Relaxed structures from a DFT study of these cases:
- an N dangling bond (backed by two Si) with added H near the interface of nitrided SiO2 on Si(001)
- an N dangling bond (backed by two Si) near the interface of nitrided SiO2 on Si(001)

They can include metastable forms and reference structures, such as a clean host or a free molecule. Learned potentials proposed many of the starting structures, and made any amorphous part.

A periodic cell (H6N9O79Si169, net moment 1 μB), relaxed in r2SCAN:
263
Lattice="12.1738 0 0 0 12.1738 0 0.1774 0.0424 29.7856" pbc="T T T"
O 0.765 5.75 0.139
O 4.862 9.859 0.132
O 7.213 2.588 0.263
Si 1.617 0.3 0.408
Si 10.689 11.732 0.374
Si 4.052 5.383 0.55
Si 8.758 3.047 0.564
O 1.331 3.37 0.591
Si 10.77 7.831 0.61
Si 6.364 10.362 0.596
Si 5.788 1.909 0.667
Si 8.487 6.994 0.742
Si 3.418 9.295 0.705
Si 0.076 6.306 1.578
Si 9.784 1.269 1.755
Si 1.419 2.221 1.762
Si 10.95 9.852 1.787
Si 4.863 3.661 1.903
Si 8.608 4.96 1.887
Si 3.752 7.298 1.853
Si 7.345 8.647 1.901
Si 6.115 0.032 1.994
Si 2.424 10.931 1.975
Si 11.646 1.856 3.103
Si 10.554 5.439 3.098
Si 1.841 6.755 3.12
Si 8.024 0.618 3.228
Si 6.741 4.321 3.204
Si 5.549 7.926 3.233
Si 9.173 9.275 3.236
Si 0.59 10.298 3.24
Si 3.084 2.983 3.255
Si 4.25 11.642 3.298
Si 9.852 7.322 4.447
Si 0.035 0.03 4.519
Si 7.377 2.475 4.543
Si 11.046 3.652 4.533
Si 2.438 4.892 4.489
Si 6.143 6.112 4.599
Si 1.25 8.504 4.583
Si 4.898 9.761 4.571
Si 3.702 1.25 4.686
Si 8.583 11.02 4.658
Si 1.836 0.622 5.949
Si 9.203 3.084 5.902
Si 0.663 4.284 5.911
Si 4.273 5.495 5.889
Si 8.018 6.729 5.876
Si 11.598 7.918 5.917
Si 3.084 9.137 5.929
Si 6.725 10.379 5.941
Si 5.571 1.864 5.955
Si 10.43 11.617 5.959
Si 6.141 0.024 7.305
Si 9.801 1.27 7.289
Si 1.261 2.473 7.289
Si 4.916 3.695 7.28
Si 8.594 4.913 7.263
Si 0.045 6.105 7.277
Si 3.692 7.309 7.279
Si 7.366 8.535 7.259
Si 11.017 9.754 7.281
Si 2.469 10.961 7.288
Si 7.981 0.633 8.639
Si 3.091 3.076 8.646
Si 6.75 4.319 8.624
Si 10.405 5.521 8.644
Si 1.869 6.713 8.649
Si 5.532 7.924 8.622
Si 9.181 9.153 8.632
Si 4.3 11.583 8.641
Si 11.617 1.875 8.655
Si 0.664 10.344 8.658
Si 12.231 0.02 9.981
Si 3.683 1.237 9.99
Si 7.366 2.475 9.966
Si 11.027 3.711 10.005
Si 2.504 4.908 10.025
Si 6.147 6.13 10.024
Si 9.786 7.34 10.02
Si 1.258 8.521 10.036
Si 4.897 9.741 9.994
Si 8.575 10.972 9.998
Si 5.527 1.861 11.299
Si 9.191 3.102 11.323
Si 6.73 10.352 11.334
Si 10.419 11.577 11.336
Si 1.868 0.612 11.364
Si 0.678 4.295 11.38
Si 4.324 5.55 11.405
Si 7.97 6.728 11.399
Si 11.597 7.939 11.405
Si 3.081 9.137 11.394
Si 6.081 0.017 12.634
Si 9.837 1.269 12.622
Si 1.309 2.452 12.713
Si 4.983 3.685 12.678
Si 8.586 4.882 12.743
Si 7.341 8.559 12.745
Si 12.215 6.103 12.755
Si 3.707 7.366 12.826
Si 10.997 9.786 12.761
Si 2.42 10.949 12.751
Si 7.958 0.671 13.856
Si 11.647 1.826 14.042
Si 3.186 3.067 14.019
Si 4.266 11.569 14.04
Si 6.768 4.258 14.109
Si 10.415 5.428 14.125
Si 1.824 6.742 14.148
Si 9.159 9.193 14.1
Si 5.565 7.987 14.193
Si 0.609 10.367 14.2
Si 8.527 11.142 15.311
Si 3.755 1.241 15.384
Si 7.408 2.372 15.364
Si 2.52 4.853 15.371
Si 9.789 7.299 15.379
Si 12.189 0.064 15.533
Si 11.045 3.58 15.491
Si 6.158 6.053 15.492
Si 4.959 9.893 15.55
Si 1.182 8.532 15.6
Si 5.753 1.294 16.628
Si 1.865 0.938 16.741
Si 9.37 2.423 16.667
Si 0.877 3.881 16.712
Si 4.169 5.83 16.725
Si 7.926 6.978 16.715
Si 6.613 11.238 16.694
Si 10.115 12.192 16.691
Si 3.192 8.897 16.8
Si 11.378 8.08 16.892
O 7.244 8.493 17.021
H 10.787 9.444 16.982
O 3.715 7.368 17.062
O 1.391 2.422 17.3
H 5.578 1.846 17.999
O 0.715 4.904 17.98
O 2.333 12.174 18.018
O 9.027 3.225 18.111
O 4.23 5.166 18.227
N 9.966 11.356 18.254
O 0.425 10.483 18.395
N 7.183 10.812 18.367
Si 7.049 9.107 18.521
N 3.02 9.502 18.454
Si 1.966 10.81 18.81
Si 8.414 6.694 19.008
O 5.583 8.725 19.059
Si 8.473 11.672 19.096
Si 11.199 7.472 19.244
Si 11.206 10.597 19.208
O 8.199 1.1 19.311
O 8.153 8.291 19.413
Si 8.38 2.706 19.5
Si 0.84 5.227 19.552
O 7.146 5.861 19.559
Si 4.076 8.732 19.603
Si 3.806 5.591 19.735
N 9.951 6.215 19.682
O 0.428 6.797 19.765
O 6.903 3.296 19.878
O 3.702 7.194 19.961
O 2.34 4.98 20.097
N 10.994 9.032 20.079
O 11.882 4.348 20.315
O 1.972 11.048 20.419
O 11.35 11.721 20.398
Si 6.542 4.738 20.535
O 8.765 11.159 20.62
Si 10.361 4.811 20.701
O 4.946 4.929 20.686
N 9.385 3.314 20.799
O 4.045 9.603 20.989
Si 10.087 11.704 21.413
Si 2.946 10.601 21.615
Si 10.708 9.052 21.79
O 7.332 4.979 21.939
O 9.83 0.918 22.101
O 9.419 8.204 22.25
Si 9.294 2.418 22.304
O 10.48 5.356 22.254
O 3.519 11.953 22.281
O 10.485 10.531 22.436
O 11.98 8.539 22.712
O 2.165 9.761 22.78
O 7.827 2.237 23.025
O 5.901 0.414 23.159
O 10.349 3.023 23.356
Si 7.038 5.634 23.379
Si 10.975 4.495 23.537
O 5.44 5.524 23.472
O 7.413 7.206 23.529
Si 4.336 0.315 23.555
O 0.413 4.423 23.603
Si 1.027 9.024 23.595
Si 8.715 8.158 23.717
Si 7.034 1.213 24.014
O 2.89 5.236 24.023
O 3.906 1.778 24.133
O 8.344 9.645 24.29
O 7.789 4.777 24.533
O 8.061 0.114 24.576
Si 4.373 5.416 24.645
O 1.498 7.855 24.577
Si 1.565 4.61 24.708
H 9.633 7.534 24.661
O 4.063 11.4 24.731
O 0.688 10.245 24.844
O 10.371 5.051 24.927
O 10.389 11.245 25.016
Si 8.768 10.962 25.139
O 6.212 1.926 25.259
Si 4.655 2.445 25.445
H 1.538 10.306 25.372
O 1.894 3.271 25.535
O 4.681 4.067 25.49
O 4.51 6.777 25.512
Si 8.967 4.641 25.643
O 5.324 9.395 25.845
O 1.056 5.615 25.854
Si 11.653 10.911 25.91
Si 0.9 7.183 25.951
O 11.515 7.508 26.144
Si 4.325 10.648 26.119
O 9.046 3.143 26.249
Si 5.26 7.871 26.445
O 2.891 9.971 26.596
O 0.363 12.067 26.552
O 8.452 10.776 26.701
O 8.691 5.654 26.848
O 6.742 7.397 26.781
N 3.775 2.026 26.888
O 11.314 9.856 27.042
Si 2.304 2.941 27.076
O 1.691 7.755 27.218
O 9.224 8.191 27.215
Si 10.818 8.346 27.344
O 4.789 11.705 27.254
O 10.783 1.482 27.442
Si 8.139 7.018 27.487
Si 9.38 2.27 27.587
O 1.141 2.059 27.727
O 4.286 8.005 27.736
Si 2.843 8.741 27.717
Si 12.231 0.895 27.827
N 8.22 1.048 27.84
H 7.256 1.356 27.863
O 2.366 4.264 28.026
Si 4.193 0.835 28.061
Si 8.453 11.557 28.134
O 9.543 3.306 28.833
O 11.347 7.931 28.783
O 9.872 11.351 28.903
O 2.915 0.424 28.961
O 5.35 1.45 29.001
O 7.29 10.837 28.99
O 7.931 6.82 29.054
H 5.126 5.619 29.162
O 2.556 9.252 29.196
N 0.201 0.145 29.376
Si 2.117 4.696 29.604

A periodic cell (H6N9O79Si169, net moment 1 μB), relaxed in r2SCAN:
263
Lattice="12.1738 0 0 0 12.1738 0 0.1774 0.0424 29.7856" pbc="T T T"
O 4.851 9.862 0.139
O 0.746 5.769 0.152
O 7.217 2.581 0.262
Si 1.623 0.29 0.372
Si 10.703 11.731 0.351
Si 8.762 3.047 0.556
O 1.325 3.384 0.591
Si 4.043 5.388 0.559
Si 10.777 7.874 0.603
Si 6.356 10.364 0.61
Si 5.793 1.903 0.667
Si 8.491 7.005 0.721
Si 3.43 9.273 0.756
Si 0.066 6.336 1.586
Si 9.792 1.267 1.74
Si 1.425 2.214 1.74
Si 10.948 9.874 1.804
Si 4.862 3.658 1.897
Si 8.61 4.968 1.872
Si 3.769 7.285 1.897
Si 7.348 8.645 1.902
Si 6.113 0.032 2.006
Si 2.423 10.939 1.972
Si 11.653 1.85 3.092
Si 10.55 5.446 3.096
Si 1.838 6.755 3.133
Si 8.033 0.617 3.224
Si 3.083 2.975 3.248
Si 6.746 4.322 3.195
Si 9.17 9.281 3.242
Si 0.594 10.304 3.246
Si 5.568 7.919 3.257
Si 4.247 11.642 3.305
Si 0.035 0.033 4.524
Si 7.381 2.475 4.537
Si 11.049 3.651 4.523
Si 2.436 4.883 4.49
Si 9.85 7.325 4.452
Si 6.152 6.101 4.611
Si 1.251 8.508 4.591
Si 4.899 9.76 4.578
Si 3.699 1.25 4.69
Si 8.579 11.023 4.663
Si 9.207 3.081 5.899
Si 0.66 4.277 5.912
Si 4.272 5.487 5.891
Si 8.024 6.723 5.885
Si 11.597 7.917 5.922
Si 3.084 9.134 5.937
Si 6.724 10.379 5.948
Si 1.834 0.621 5.955
Si 5.573 1.863 5.954
Si 10.429 11.615 5.963
Si 6.138 0.023 7.309
Si 9.799 1.267 7.291
Si 1.257 2.469 7.295
Si 4.915 3.689 7.284
Si 8.598 4.906 7.269
Si 0.043 6.099 7.28
Si 3.69 7.301 7.283
Si 7.364 8.531 7.264
Si 11.014 9.752 7.287
Si 2.467 10.958 7.294
Si 7.978 0.628 8.643
Si 6.75 4.312 8.629
Si 5.529 7.915 8.628
Si 9.178 9.148 8.638
Si 4.296 11.579 8.646
Si 11.614 1.869 8.662
Si 3.089 3.069 8.651
Si 10.406 5.513 8.652
Si 1.866 6.705 8.653
Si 0.661 10.338 8.664
Si 3.677 1.23 9.996
Si 7.362 2.467 9.973
Si 11.024 3.703 10.014
Si 2.5 4.9 10.031
Si 6.143 6.121 10.03
Si 9.782 7.333 10.026
Si 1.253 8.513 10.04
Si 4.892 9.734 9.998
Si 8.57 10.966 10.004
Si 12.226 12.187 9.987
Si 5.521 1.852 11.305
Si 9.186 3.091 11.332
Si 6.723 10.344 11.339
Si 10.413 11.569 11.342
Si 1.863 0.604 11.371
Si 0.675 4.284 11.388
Si 4.319 5.539 11.412
Si 7.965 6.718 11.405
Si 11.593 7.931 11.412
Si 3.076 9.129 11.399
Si 9.832 1.258 12.632
Si 6.071 12.181 12.64
Si 1.303 2.442 12.724
Si 4.975 3.672 12.687
Si 8.578 4.871 12.75
Si 7.332 8.55 12.749
Si 12.209 6.092 12.761
Si 3.7 7.356 12.83
Si 10.991 9.778 12.767
Si 2.413 10.939 12.759
Si 7.949 0.659 13.862
Si 3.181 3.05 14.033
Si 11.642 1.812 14.056
Si 6.76 4.247 14.116
Si 10.409 5.414 14.13
Si 9.151 9.183 14.103
Si 4.258 11.559 14.051
Si 1.819 6.73 14.153
Si 5.557 7.975 14.2
Si 0.602 10.358 14.209
Si 8.515 11.129 15.315
Si 3.745 1.223 15.404
Si 7.399 2.36 15.37
Si 2.514 4.84 15.378
Si 9.777 7.286 15.378
Si 11.036 3.567 15.502
Si 6.148 6.042 15.5
Si 12.183 0.051 15.551
Si 1.172 8.518 15.604
Si 4.949 9.88 15.558
Si 5.748 1.279 16.639
Si 9.358 2.408 16.675
Si 0.871 3.866 16.718
Si 4.159 5.82 16.736
Si 7.919 6.964 16.72
Si 6.605 11.22 16.706
Si 10.1 12.182 16.695
Si 1.858 0.921 16.772
Si 3.179 8.886 16.806
Si 11.367 8.059 16.89
O 7.237 8.478 17.031
H 10.777 9.424 16.988
O 3.704 7.358 17.079
O 1.385 2.41 17.316
H 5.576 1.832 18.01
O 0.716 4.894 17.98
O 9.007 3.202 18.122
O 2.316 12.17 18.07
O 4.221 5.156 18.238
N 9.945 11.341 18.253
O 0.408 10.477 18.387
N 7.168 10.791 18.38
Si 7.037 9.086 18.532
N 3.002 9.489 18.466
Si 1.94 10.789 18.827
Si 8.401 6.671 19.012
O 5.567 8.708 19.063
Si 8.461 11.648 19.109
Si 11.184 7.451 19.238
Si 11.183 10.576 19.199
O 8.179 1.075 19.327
O 8.13 8.263 19.43
Si 8.365 2.679 19.512
Si 0.828 5.211 19.555
O 7.13 5.831 19.551
Si 4.062 8.711 19.603
Si 3.794 5.574 19.746
N 9.936 6.189 19.682
O 0.411 6.777 19.764
O 6.889 3.269 19.9
O 3.69 7.179 19.978
O 2.328 4.963 20.106
N 10.976 9.015 20.052
O 11.871 4.321 20.305
O 11.332 11.698 20.392
Si 6.533 4.719 20.543
O 1.92 10.98 20.457
O 8.756 11.126 20.629
Si 10.351 4.783 20.7
O 4.934 4.909 20.698
N 9.377 3.282 20.806
O 4.036 9.59 20.995
Si 10.082 11.663 21.426
Si 2.949 10.593 21.617
Si 10.832 9.037 21.785
O 7.33 4.966 21.94
O 9.802 0.877 22.112
O 3.536 11.993 22.221
Si 9.293 2.386 22.311
O 10.475 5.318 22.251
O 9.62 8.132 22.341
O 10.511 10.498 22.441
O 12.243 8.608 22.496
O 7.819 2.215 23.04
O 2.349 9.881 22.979
O 5.874 0.399 23.217
O 10.352 2.989 23.358
Si 7.071 5.667 23.368
Si 4.309 0.369 23.499
Si 10.983 4.462 23.531
O 5.466 5.611 23.462
O 7.493 7.229 23.482
O 0.423 4.394 23.577
Si 1.024 9.166 23.659
Si 8.811 8.148 23.754
O 2.902 5.258 23.975
Si 7.029 1.221 24.053
H 3.25 10.631 24.133
O 3.859 1.733 24.208
O 8.442 9.646 24.3
O 7.797 4.8 24.531
O 7.973 0.079 24.621
Si 4.376 5.462 24.608
O 1.494 7.952 24.606
O 0.423 10.309 24.605
O 3.881 11.253 24.635
Si 1.573 4.639 24.673
H 9.633 7.496 24.762
O 10.388 5.026 24.922
O 10.331 11.441 25.104
Si 8.781 10.978 25.179
O 6.191 1.964 25.262
O 4.687 4.102 25.435
Si 4.647 2.491 25.475
O 1.912 3.315 25.528
O 4.501 6.802 25.511
Si 8.978 4.646 25.642
O 1.061 5.658 25.791
O 5.311 9.406 25.834
Si 11.699 10.943 25.785
Si 0.918 7.227 25.948
O 9.034 3.145 26.247
O 11.534 7.502 26.197
Si 4.297 10.607 26.195
Si 5.279 7.866 26.451
O 0.399 12.089 26.499
O 6.778 7.42 26.739
O 8.392 10.739 26.722
O 8.715 5.67 26.842
O 2.935 9.973 26.757
N 3.778 2.115 26.92
O 11.313 9.905 26.949
Si 2.278 2.993 27.081
O 4.802 11.838 27.078
O 1.75 7.697 27.236
O 9.252 8.21 27.249
Si 10.848 8.419 27.34
O 10.799 1.493 27.441
Si 8.167 7.037 27.478
Si 9.392 2.265 27.579
O 1.149 2.068 27.724
Si 12.249 0.878 27.776
N 8.236 1.038 27.831
O 4.343 7.989 27.765
Si 2.871 8.682 27.784
H 7.273 1.349 27.863
Si 4.192 0.885 28.041
O 2.321 4.316 28.026
Si 8.449 11.544 28.136
O 9.54 3.307 28.824
O 11.388 8.063 28.798
O 2.936 0.39 28.921
O 9.866 11.327 28.906
O 5.366 1.429 28.993
O 7.917 6.83 29.04
O 7.271 10.86 29.006
H 5.115 5.631 29.171
N 0.213 0.13 29.341
O 2.557 9.136 29.273
Si 2.098 4.721 29.613

A periodic cell (H6N9O79Si169, charge -1), relaxed in r2SCAN:
263
Lattice="12.1738 0 0 0 12.1738 0 0.1774 0.0424 29.7856" pbc="T T T"
O 4.832 9.766 0.133
O 7.206 2.578 0.307
O 0.608 5.599 0.291
Si 10.675 11.738 0.325
Si 1.589 0.334 0.351
O 1.685 3.468 0.443
Si 8.754 3.036 0.557
Si 10.771 7.857 0.614
Si 6.314 10.315 0.587
Si 5.775 1.904 0.696
Si 4.155 5.343 0.678
Si 8.485 6.987 0.733
Si 3.409 9.138 0.715
Si 1.497 2.358 1.595
Si 0.037 6.306 1.649
Si 9.796 1.27 1.743
Si 10.942 9.877 1.79
Si 8.613 4.955 1.893
Si 7.338 8.629 1.911
Si 2.41 10.895 1.875
Si 4.903 3.621 2.007
Si 3.821 7.249 1.994
Si 6.098 12.171 1.985
Si 11.697 1.922 3.017
Si 8.023 0.604 3.21
Si 6.779 4.3 3.248
Si 10.525 5.452 3.153
Si 1.847 6.747 3.162
Si 9.164 9.288 3.235
Si 0.608 10.31 3.214
Si 3.072 2.966 3.268
Si 5.599 7.913 3.321
Si 4.217 11.61 3.261
Si 0.06 0.07 4.465
Si 11.058 3.64 4.532
Si 2.438 4.877 4.512
Si 9.839 7.345 4.473
Si 7.405 2.451 4.561
Si 6.182 6.087 4.646
Si 1.254 8.521 4.587
Si 4.906 9.771 4.587
Si 3.692 1.218 4.671
Si 8.588 11.028 4.657
Si 1.836 0.614 5.946
Si 5.569 1.847 5.939
Si 9.228 3.059 5.913
Si 0.664 4.274 5.924
Si 4.28 5.484 5.899
Si 8.039 6.725 5.912
Si 11.607 7.93 5.923
Si 3.089 9.139 5.934
Si 6.732 10.393 5.95
Si 10.458 11.633 5.924
Si 6.148 0.03 7.317
Si 9.826 1.254 7.298
Si 1.268 2.462 7.294
Si 4.923 3.678 7.279
Si 8.62 4.898 7.278
Si 0.05 6.106 7.28
Si 3.698 7.305 7.283
Si 7.374 8.545 7.272
Si 11.029 9.773 7.275
Si 2.471 10.959 7.291
Si 7.995 0.63 8.643
Si 3.099 3.066 8.649
Si 6.76 4.308 8.624
Si 5.538 7.922 8.628
Si 9.193 9.166 8.634
Si 4.303 11.583 8.643
Si 11.633 1.863 8.667
Si 10.421 5.515 8.66
Si 1.875 6.71 8.652
Si 0.672 10.34 8.663
Si 3.691 1.233 9.995
Si 7.38 2.47 9.968
Si 11.043 3.703 10.012
Si 2.513 4.902 10.025
Si 6.156 6.123 10.02
Si 9.795 7.344 10.017
Si 1.264 8.516 10.039
Si 4.903 9.741 9.993
Si 8.583 10.973 10.006
Si 0.071 12.185 9.991
Si 5.538 1.856 11.299
Si 9.203 3.099 11.326
Si 6.735 10.349 11.335
Si 10.429 11.573 11.342
Si 1.88 0.605 11.371
Si 0.692 4.288 11.386
Si 4.333 5.544 11.404
Si 7.978 6.727 11.395
Si 11.604 7.935 11.408
Si 3.089 9.131 11.396
Si 9.846 1.265 12.625
Si 6.088 12.188 12.637
Si 1.32 2.445 12.717
Si 4.993 3.679 12.679
Si 8.596 4.88 12.743
Si 7.344 8.557 12.746
Si 12.223 6.097 12.756
Si 3.716 7.361 12.827
Si 11.003 9.781 12.766
Si 2.43 10.943 12.755
Si 7.966 0.666 13.854
Si 11.656 1.819 14.044
Si 3.196 3.059 14.018
Si 4.277 11.563 14.043
Si 6.779 4.257 14.109
Si 10.422 5.425 14.127
Si 1.833 6.738 14.145
Si 9.163 9.187 14.1
Si 5.572 7.983 14.198
Si 0.619 10.359 14.199
Si 8.533 11.138 15.307
Si 3.764 1.235 15.384
Si 7.416 2.366 15.36
Si 2.526 4.845 15.365
Si 9.792 7.295 15.379
Si 12.195 0.056 15.534
Si 11.049 3.573 15.49
Si 6.17 6.051 15.495
Si 1.188 8.526 15.599
Si 4.965 9.888 15.557
Si 5.763 1.29 16.627
Si 1.874 0.923 16.743
Si 9.372 2.419 16.671
Si 0.884 3.873 16.709
Si 4.175 5.82 16.721
Si 7.933 6.977 16.727
Si 6.625 11.231 16.697
Si 10.121 12.184 16.693
Si 3.193 8.893 16.81
Si 11.385 8.077 16.885
H 10.806 9.449 16.941
O 3.717 7.359 17.033
O 7.25 8.493 17.018
O 1.397 2.41 17.285
H 5.591 1.849 17.994
O 0.72 4.895 17.967
O 2.346 12.157 18.007
O 9.027 3.224 18.104
O 4.232 5.15 18.213
N 9.969 11.349 18.242
O 0.43 10.489 18.391
N 7.189 10.807 18.36
Si 7.042 9.104 18.524
N 3.014 9.488 18.453
Si 1.971 10.805 18.829
Si 8.412 6.69 19.023
O 5.57 8.73 19.038
Si 8.481 11.67 19.098
Si 11.198 7.475 19.237
Si 11.207 10.587 19.208
O 8.206 1.099 19.285
O 8.137 8.284 19.416
Si 8.391 2.703 19.507
Si 0.842 5.23 19.543
O 7.146 5.843 19.549
Si 4.07 8.723 19.615
Si 3.811 5.574 19.728
N 9.955 6.214 19.669
O 0.436 6.801 19.724
O 6.914 3.288 19.881
O 3.711 7.176 19.931
N 10.966 9.028 20.042
O 2.342 4.968 20.075
O 11.885 4.356 20.301
O 1.999 11.054 20.423
O 11.345 11.709 20.392
Si 6.548 4.728 20.548
O 8.766 11.151 20.612
Si 10.366 4.811 20.705
O 4.948 4.908 20.672
N 9.404 3.309 20.788
O 4.03 9.574 20.995
Si 10.091 11.679 21.425
Si 2.925 10.56 21.659
Si 10.728 9.019 21.781
O 7.327 4.991 21.943
O 9.827 0.907 22.079
O 10.466 5.356 22.247
O 9.412 8.202 22.23
Si 9.337 2.417 22.306
O 3.546 11.884 22.325
O 10.486 10.501 22.429
O 12.03 8.463 22.558
O 2.121 9.741 22.775
O 5.91 0.625 22.95
O 7.892 2.295 23.05
O 10.424 3.01 23.322
Si 7.027 5.652 23.391
Si 4.439 0.271 23.535
Si 10.988 4.504 23.535
O 5.43 5.565 23.466
O 7.44 7.21 23.533
O 0.418 4.449 23.572
Si 0.923 9.083 23.616
Si 8.741 8.165 23.718
Si 7.018 1.258 23.954
O 2.888 5.219 23.977
O 3.862 1.662 24.169
O 8.377 9.645 24.298
O 7.929 0.071 24.513
O 7.765 4.774 24.532
O 1.425 7.857 24.519
Si 4.353 5.402 24.635
H 9.679 7.539 24.644
O 0.295 10.208 24.585
Si 1.565 4.62 24.691
O 4.601 11.332 24.692
O 10.347 5.036 24.915
Si 8.709 10.995 25.148
O 10.267 11.446 25.109
O 6.198 1.931 25.216
Si 4.628 2.405 25.422
O 4.666 4.023 25.421
O 1.88 3.262 25.498
Si 8.944 4.643 25.642
O 4.467 6.708 25.561
O 1.047 5.624 25.82
Si 11.623 10.884 25.767
Si 0.949 7.213 25.929
Si 4.261 10.699 26.149
O 9.023 3.143 26.248
O 11.556 7.486 26.218
O 4.983 9.262 26.21
O 2.68 10.466 26.321
H 2.061 11.199 26.431
O 0.355 12.031 26.488
Si 5.109 7.716 26.664
O 8.314 10.764 26.696
O 8.655 5.657 26.841
O 6.696 7.413 26.811
N 3.767 2.023 26.878
Si 2.298 2.953 27.048
O 11.216 9.893 26.966
O 1.867 7.766 27.098
O 9.224 8.171 27.237
Si 10.823 8.381 27.335
O 4.819 11.738 27.288
O 10.767 1.472 27.423
Si 8.104 7.028 27.479
Si 9.367 2.255 27.571
Si 12.225 0.872 27.745
O 1.127 2.051 27.683
N 8.196 1.043 27.833
H 7.233 1.346 27.75
O 2.423 4.294 27.928
O 4.315 7.421 28.023
Si 4.186 0.852 28.058
Si 8.4 11.543 28.118
Si 2.701 7.302 28.433
O 9.527 3.287 28.829
O 11.357 8.019 28.807
O 2.891 0.413 28.927
O 9.821 11.348 28.9
O 5.292 1.499 29.047
O 7.264 10.829 29.02
O 7.936 6.805 29.059
N 0.179 0.144 29.329
Si 2.231 5.026 29.434
O 2.536 8.683 29.361
H 5.405 5.634 29.465
